Relaxed structures from a DFT study of the aqueous cleavage of the Si-N bond of Si(NH2)2(OH)-NHSiH3 (a cluster model of silicon nitride) by water (helped by NH4⁺); 3 further explicit waters

They can include metastable forms and fragments. Learned potentials proposed many of the starting structures.

The reactants' complex (21 H, 4 N, 5 O and 2 Si atoms, charge +1, singlet), relaxed in B3LYP-D4 in a continuum of water:
32
pbc="F F F"
N -1.958 -1.189 1.912
Si -1.227 -0.582 0.491
N 0.463 -1.325 0.65
O -0.977 0.966 0.253
N -2.003 -1.361 -0.826
Si -2.774 -2.912 -0.865
O 2.392 2.19 -0.935
N -0.252 2.023 -2.063
O 1.022 2.172 1.411
O 1.686 -0.01 2.925
O 2.06 -0.473 -1.574
H -1.487 -1.092 2.811
H -2.965 -1.089 2.035
H 0.445 -2.349 0.708
H 0.957 -0.976 1.499
H 0.199 1.744 1.001
H 2.299 0.461 -1.363
H -1.913 -3.95 -0.243
H -3.021 -3.266 -2.285
H -4.075 -2.929 -0.145
H 2.016 2.289 -0.023
H 2.905 -0.94 -1.648
H -0.333 1.359 -2.838
H 0.745 2.264 -1.919
H -0.784 2.868 -2.291
H -0.613 1.576 -1.146
H 0.726 2.997 1.822
H 3.222 2.69 -0.949
H 1.538 0.858 2.475
H 2.649 -0.1 2.991
H 1.065 -1.069 -0.164
H -2.006 -0.847 -1.708

The products' complex (21 H, 4 N, 5 O and 2 Si atoms, charge +1, singlet), relaxed in B3LYP-D4 in a continuum of water:
32
pbc="F F F"
N -0.974 2.321 0.852
Si 0.535 1.187 0.364
N 2.085 0.083 -0.158
O 0.706 0.815 1.956
N -3.056 0.521 -1.169
Si -3.238 1.403 -2.669
O -0.384 0.234 -0.625
N 1.695 -3.331 1.475
O -0.151 -2.496 -0.936
O 1.243 2.563 -0.25
O 2.364 -1.078 2.846
H -1.384 2.817 0.054
H -1.731 1.798 1.302
H 2.963 0.374 0.285
H 2.244 0.101 -1.171
H -3.521 0.94 -0.359
H -3.337 -0.462 -1.207
H -4.643 1.53 -3.136
H -2.453 0.687 -3.701
H -2.685 2.761 -2.45
H 1.184 -3.981 2.078
H -1.365 0.394 -0.771
H 0.327 -2.643 -1.765
H 1.363 0.129 2.259
H 1.087 -3.125 0.673
H 2.152 -1.927 2.331
H -0.219 -1.516 -0.856
H -0.682 3.041 1.521
H 1.949 -0.902 0.092
H 2.502 -3.846 1.113
H 2.121 2.51 -0.653
H 3.302 -0.902 2.675

An intermediate (21 H, 4 N, 5 O and 2 Si atoms, charge +1, singlet), relaxed in B3LYP-D4 in a continuum of water:
32
pbc="F F F"
N 2.658 1.442 0.394
Si 0.87 0.621 0.374
N -0.981 -0.126 0.391
O 0.975 0.506 2.009
N 1.432 -0.74 -0.588
Si 1.636 -2.36 0.026
O -0.251 -1.074 -2.916
N -0.922 -0.503 3.641
O -2.222 2.356 -1.138
O 0.357 1.973 -0.418
O -2.65 0.214 -2.756
H 3.009 1.681 -0.539
H 2.651 2.314 0.932
H -1.63 0.467 0.919
H -1.373 -0.211 -0.552
H -1.792 -0.277 -2.829
H 2.219 -0.489 -1.194
H 2.777 -2.489 0.971
H 1.867 -3.283 -1.11
H 0.395 -2.743 0.743
H 0.284 -0.745 -3.654
H -2.436 1.611 -1.757
H -0.546 -0.52 4.593
H 0.23 0.125 2.583
H 0.311 -0.938 -2.113
H -1.785 0.045 3.68
H -0.592 2.099 -0.673
H 3.358 0.835 0.831
H -1.042 -1.058 0.81
H -1.196 -1.464 3.421
H -3.288 -0.433 -2.417
H -2.321 3.164 -1.665

An intermediate (21 H, 4 N, 5 O and 2 Si atoms, charge +1, singlet), relaxed in B3LYP-D4 in a continuum of water:
32
pbc="F F F"
N -1.819 -1.655 0.477
Si -0.763 -0.181 -0.459
N 0.137 1.378 -1.28
O -1.541 0.953 0.534
N -1.516 -0.568 -1.98
Si -2.57 -1.821 -2.532
O 2.014 2.591 0.781
N 3.026 0.052 -0.086
O 0.223 1.673 2.618
O 0.606 -0.853 0.043
O 0.943 -1.01 2.655
H -2.844 -1.61 0.447
H -1.564 -1.634 1.469
H 0.773 1.1 -2.034
H -0.518 2.055 -1.683
H 1.414 2.343 1.531
H -1.252 0.05 -2.747
H -2.753 -1.649 -3.993
H -2.019 -3.178 -2.268
H -3.903 -1.778 -1.871
H 2.297 3.501 0.951
H -0.472 1.529 1.938
H 3.628 -0.476 0.553
H -2.333 0.67 1.011
H 2.957 1.034 0.234
H 3.437 0.024 -1.023
H 0.554 0.759 2.784
H -1.547 -2.588 0.153
H 0.71 1.896 -0.596
H 1.996 -0.362 -0.086
H 0.828 -1.01 1.653
H 1.873 -1.237 2.806

An intermediate (21 H, 4 N, 5 O and 2 Si atoms, charge +1, singlet), relaxed in B3LYP-D4 in a continuum of water:
32
pbc="F F F"
N 1.061 -1.071 -1.015
Si -0.595 -0.76 -0.531
N -0.889 -0.04 -2.41
O -0.969 0.825 -0.067
N -1.907 -1.867 -0.795
Si -2.658 -2.85 0.41
O 0.137 3.043 -1.238
N 2.414 1.447 -0.467
O -0.353 -1.261 1.137
O -0.076 0.84 2.713
O 2.488 1.71 2.366
H 1.595 -1.72 -0.439
H 1.27 -1.26 -1.995
H -0.809 -0.753 -3.141
H -0.22 0.699 -2.647
H -0.863 1.01 0.884
H -2.344 -1.916 -1.713
H -1.743 -3.855 1.013
H -3.756 -3.593 -0.266
H -3.261 -2.076 1.526
H -0.368 2.307 -0.812
H -0.055 3.827 -0.702
H 2.529 1.535 0.567
H 3.321 1.556 -0.932
H 1.751 2.176 -0.797
H 1.997 0.504 -0.694
H 0.163 -2.066 1.281
H -1.82 0.376 -2.504
H -0.145 -0.065 2.304
H -0.576 0.805 3.542
H 3.098 1.114 2.827
H 1.583 1.381 2.595

An intermediate (21 H, 4 N, 5 O and 2 Si atoms, charge +1, singlet), relaxed in B3LYP-D4 in a continuum of water:
32
pbc="F F F"
N 0.801 -1.626 -1.266
Si -0.029 -1.011 0.093
N -1.744 -1.387 -0.793
O -0.409 0.6 0.293
N 1.719 -0.593 0.972
Si 2.451 0.987 0.499
O -0.873 1.476 2.863
N -0.42 0.904 -3.55
O -0.518 -1.982 1.349
O 0.472 -0.772 3.63
O -1.983 1.776 -1.508
H 0.337 -1.97 -2.101
H 1.809 -1.721 -1.335
H -1.854 -0.929 -1.704
H -2.53 -1.078 -0.213
H -1.034 1.053 -0.34
H -1.429 1.51 -2.315
H 1.877 2.036 1.359
H 2.205 1.225 -0.934
H 3.909 0.875 0.743
H -0.057 0.061 3.557
H -0.761 1.216 1.915
H -0.417 1.457 -4.41
H 0.547 0.864 -3.218
H 1.564 -0.596 1.994
H -1.925 2.742 -1.462
H -0.189 -1.747 2.243
H -1.829 1.457 3.018
H -0.674 -0.051 -3.815
H 0.486 -1.017 4.567
H -1.879 -2.391 -0.949
H 2.376 -1.368 0.818

An intermediate (21 H, 4 N, 5 O and 2 Si atoms, charge +1, singlet), relaxed in B3LYP-D4 in a continuum of water:
32
pbc="F F F"
N 1.417 -0.998 -1.15
Si -0.063 -1.191 -0.236
N -1.071 -1.416 -1.916
O -0.946 0.069 0.226
N 1.072 -1.081 1.5
Si 2.07 0.388 1.789
O 1.944 1.672 -1.966
N -0.537 2.464 -0.812
O -0.57 -2.731 0.179
O -1.183 0.771 2.761
O -3.566 0.093 -0.234
H 1.416 -1.345 -2.109
H 2.292 -1.295 -0.721
H -0.973 -0.604 -2.533
H -2.072 -1.501 -1.716
H -2.585 0.065 -0.037
H -3.969 -0.481 0.433
H 1.354 1.574 1.292
H 3.333 0.18 1.052
H 2.333 0.505 3.24
H 1.799 0.741 -1.643
H -1.134 0.501 1.796
H -1.257 2.723 -1.492
H -0.489 3.184 -0.085
H 0.384 -1.158 2.259
H -0.752 1.499 -0.374
H -0.296 -3.102 1.028
H 2.728 1.983 -1.488
H 0.388 2.381 -1.286
H -1.926 0.266 3.123
H -0.806 -2.242 -2.462
H 1.663 -1.918 1.585

An intermediate (21 H, 4 N, 5 O and 2 Si atoms, charge +1, singlet), relaxed in B3LYP-D4 in a continuum of water:
32
pbc="F F F"
N -0.106 -0.655 -1.917
Si -0.02 0.319 -0.195
N 0.048 1.079 1.631
O -1.727 0.61 -0.238
N 0.32 1.881 -0.969
Si -0.807 2.978 -1.638
O 1.671 -0.074 -0.071
N -2.378 -1.506 2.299
O 1.893 -2.56 1.348
O -0.437 -1.356 0.617
O 3.077 -0.053 -2.376
H -0.876 -0.321 -2.503
H 0.758 -0.514 -2.45
H 0.837 1.724 1.714
H -0.8 1.613 1.842
H 2.128 -2.66 2.284
H 1.298 2.152 -1.036
H -1.746 3.591 -0.656
H -0.04 4.101 -2.251
H -1.657 2.397 -2.717
H -3.254 -1.759 1.834
H 1.919 -0.878 0.417
H 2.163 -3.389 0.922
H -2.293 -0.156 -0.395
H -2.54 -0.611 2.769
H 3.183 0.874 -2.634
H 0.314 -1.904 0.947
H -0.23 -1.665 -1.808
H 0.153 0.383 2.375
H -2.216 -2.203 3.03
H -1.245 -1.418 1.325
H 2.61 -0.02 -1.5

An intermediate (21 H, 4 N, 5 O and 2 Si atoms, charge +1, singlet), relaxed in B3LYP-D4 in a continuum of water:
32
pbc="F F F"
N 2.1 1.362 -0.944
Si 0.236 0.748 -0.462
N 1.107 -0.968 0.033
O 0.128 0.016 -2.07
N -1.411 0.107 0.011
Si -2.554 -0.46 -1.153
O -0.257 2.341 -0.994
N -0.153 0.013 3.461
O -1.348 -2.015 1.895
O 2.04 -1.535 -3.193
O 0.622 1.278 1.187
H 2.808 1.116 -0.247
H 2.11 2.383 -1.016
H 1.325 -1.019 1.031
H 0.483 -1.753 -0.171
H -2.269 -2.26 2.072
H -1.839 0.656 0.758
H -3.868 -0.603 -0.461
H -2.19 -1.798 -1.683
H -2.79 0.437 -2.32
H -0.644 -0.834 3.099
H -1.215 2.457 -0.967
H -1.395 -1.324 1.176
H -0.123 0.671 -2.735
H -0.797 0.577 4.025
H 0.478 2.23 1.279
H 1.345 -0.951 -2.788
H 2.421 1 -1.846
H 1.976 -1.164 -0.47
H 0.647 -0.263 4.04
H 2.852 -1.009 -3.156
H 0.176 0.564 2.611

An intermediate (21 H, 4 N, 5 O and 2 Si atoms, charge +1, singlet), relaxed in B3LYP-D4 in a continuum of water:
32
pbc="F F F"
N -1.625 1.164 -0.959
Si 0.234 0.961 -0.392
N 0.065 2.734 0.476
O 1.894 0.819 0.072
N 0.268 -0.798 -1.351
Si 1.851 -1.655 -1.339
O -3.071 -1.381 -1.471
N 1.482 -0.407 3.015
O 0.658 1.742 -1.878
O -2.161 -1.825 1.072
O -0.4 0.181 1.016
H -2.087 0.281 -1.241
H -2.769 -1.664 -0.571
H -0.382 2.684 1.396
H -0.454 3.424 -0.076
H 2.037 0.49 0.97
H 0.854 -0.672 3.779
H 1.641 -2.917 -2.092
H 2.211 -1.981 0.053
H 2.853 -0.835 -2.041
H -2.624 -1.981 -2.086
H -2.208 1.542 -0.206
H -0.021 -0.642 -2.323
H 2.071 -1.223 2.834
H 0.27 -0.016 1.722
H -1.708 1.805 -1.753
H 1.612 1.865 -1.968
H 2.097 0.318 3.393
H -1.65 -2.638 1.201
H -1.487 -1.087 1.081
H 0.998 3.128 0.621
H -0.45 -1.417 -0.955
